Relaxed point defects in Zr3Ti4N8 (R-3m)

Each is one defect in a periodic cell, named by the atoms that it adds and removes. Nearby atoms may have rearranged, and its site needn't be the most stable one. Unless it was free, the lattice is the bulk crystal's, which may come from another functional.

One interstitial He atom (HeN8Ti4Zr3), relaxed in r2SCAN with the lattice free:
16
Lattice="-6.1581 0 0 3.079 5.333 0 15.3952 8.8883 -5.1201" pbc="T T T"
He 9.227 8.89 -5.021
Zr 12.307 8.89 -5.022
Zr 10.767 11.556 -5.021
Zr 13.847 11.556 -5.022
N 12.307 10.667 -3.66
N 7.633 7.969 -3.615
N 10.824 7.968 -3.615
N 9.228 10.732 -3.615
Ti 1.531 4.445 -2.461
Ti 4.61 4.445 -2.462
Ti 3.07 7.112 -2.461
Ti 6.149 7.112 -2.461
N 3.07 3.492 -1.308
N -0.009 3.556 -1.263
N 1.475 6.255 -1.308
N 4.665 6.255 -1.308
